Relaxed structures from a DFT study of the aqueous equilibrium [Ir(NH3)2(H2O)4]³⁺ + NH3 ⇌ [Ir(NH3)3(H2O)3]³⁺ + H2O

They can include metastable forms and fragments. Learned potentials proposed many of the starting structures.

A dissolved species (15 H, 1 Ir, 3 N and 3 O atoms, charge +3, singlet), relaxed in B3LYP-D4 in a continuum of water:
22
pbc="F F F"
Ir -0.092 -0.049 0.057
N 0.597 1.672 -0.835
H 1.569 1.603 -1.16
H 0.034 1.93 -1.654
H 0.561 2.472 -0.192
N 0.565 -1.158 -1.547
H -0.08 -1.081 -2.342
H 0.636 -2.158 -1.321
H 1.489 -0.871 -1.89
N 1.707 -0.333 1.016
H 1.753 -1.265 1.444
H 1.855 0.345 1.773
H 2.52 -0.256 0.393
O -0.785 -1.813 0.996
O -1.939 0.206 -0.94
O -0.827 1.024 1.725
H -1.423 -2.328 0.469
H -2.404 1.032 -0.714
H -0.248 1.727 2.071
H -2.574 -0.51 -0.759
H -1.689 1.449 1.565
H -1.227 -1.638 1.847

A dissolved species (15 H, 1 Ir, 3 N and 3 O atoms, charge +3, singlet), relaxed in B3LYP-D4 in a continuum of water:
22
pbc="F F F"
Ir 0.066 -0.135 -0.002
N -1.779 0.476 0.676
H -2.059 -0.043 1.516
H -2.517 0.321 -0.022
H -1.817 1.472 0.922
N 0.121 1.416 -1.355
H -0.242 2.299 -0.976
H -0.437 1.207 -2.191
H 1.076 1.607 -1.679
N 1.011 1.04 1.397
H 2.004 1.165 1.164
H 0.609 1.981 1.481
H 0.981 0.625 2.336
O 1.972 -0.767 -0.666
O 0.079 -1.771 1.337
O -0.87 -1.413 -1.405
H 2.018 -0.973 -1.617
H 2.282 -1.569 -0.208
H -0.223 -1.583 2.245
H -0.461 -2.521 1.029
H -0.246 -1.824 -2.03
H -1.568 -1.011 -1.953

A dissolved species (15 H, 1 Ir, 3 N and 3 O atoms, charge +3, singlet), relaxed in B3LYP-D4 in a continuum of water:
22
pbc="F F F"
Ir -0.02 -0.164 0.08
N -1.53 0.875 -0.86
H -2.317 1.048 -0.223
H -1.233 1.792 -1.214
H -1.912 0.361 -1.663
N 0.571 1.547 1.063
H -0.09 1.819 1.8
H 0.667 2.36 0.443
H 1.482 1.42 1.52
N 1.265 0.254 -1.474
H 1.202 1.223 -1.808
H 2.246 0.098 -1.215
H 1.078 -0.347 -2.285
O -0.643 -1.954 -0.856
O -1.291 -0.674 1.691
O 1.484 -1.302 1.037
H -0.85 -1.889 -1.805
H -1.857 0.041 2.034
H 1.261 -1.532 1.957
H -1.893 -1.41 1.482
H 0.012 -2.672 -0.777
H 2.368 -0.895 1.074

A dissolved species with 12 outer waters (39 H, 1 Ir, 3 N and 15 O atoms, charge +3, singlet), relaxed in B3LYP-D4 in a continuum of water:
58
pbc="F F F"
Ir -0.627 0.358 -0.08
N -2.592 0.856 0.307
H -2.858 0.62 1.271
H -3.223 0.336 -0.311
H -2.784 1.858 0.161
N -0.474 1.916 -1.432
H -1.091 2.702 -1.18
H -0.74 1.622 -2.376
H 0.487 2.283 -1.5
N 0.072 1.557 1.449
H 1.059 1.82 1.295
H -0.452 2.431 1.598
H 0.046 1.053 2.341
O 1.374 -0.156 -0.446
O -0.731 -1.243 1.307
O -1.346 -0.908 -1.61
H 1.704 -0.165 -1.38
H 1.679 -0.969 0.032
H -1.426 -1.092 2.003
H -0.954 -2.089 0.823
H -1.234 -1.856 -1.339
H -0.886 -0.78 -2.492
O 2.413 2.712 -1.638
H 2.852 3.524 -1.931
H 2.705 2.56 -0.704
O -0.157 -0.354 -3.905
H -0.077 -1.072 -4.551
H 0.768 -0.113 -3.659
O 2.011 -2.152 1.216
H 1.145 -1.981 1.632
H 1.904 -3.006 0.738
O 1.466 -4.418 -0.279
H 1.562 -5.295 0.126
H 1.935 -4.479 -1.127
O 2.97 2.173 0.976
H 3.398 1.302 1.177
H 3.457 2.83 1.495
O -1.064 -3.264 -0.359
H -0.216 -3.763 -0.384
H -1.797 -3.927 -0.339
O -2.63 -0.528 3.049
H -3.314 -1.178 3.278
H -2.301 -0.199 3.9
O 4.086 -0.283 1.494
H 3.405 -0.991 1.472
H 4.502 -0.357 2.366
O -3.095 -5.094 -0.312
H -3.739 -4.964 -1.026
H -3.623 -5.066 0.501
O -1.271 4.188 2.148
H -1.863 4.205 2.918
H -0.695 4.961 2.259
O 2.287 0.34 -2.906
H 2.457 1.261 -2.58
H 3.137 -0.01 -3.213
O -2.471 3.761 -0.28
H -3.056 4.474 -0.573
H -2.097 4.052 0.584
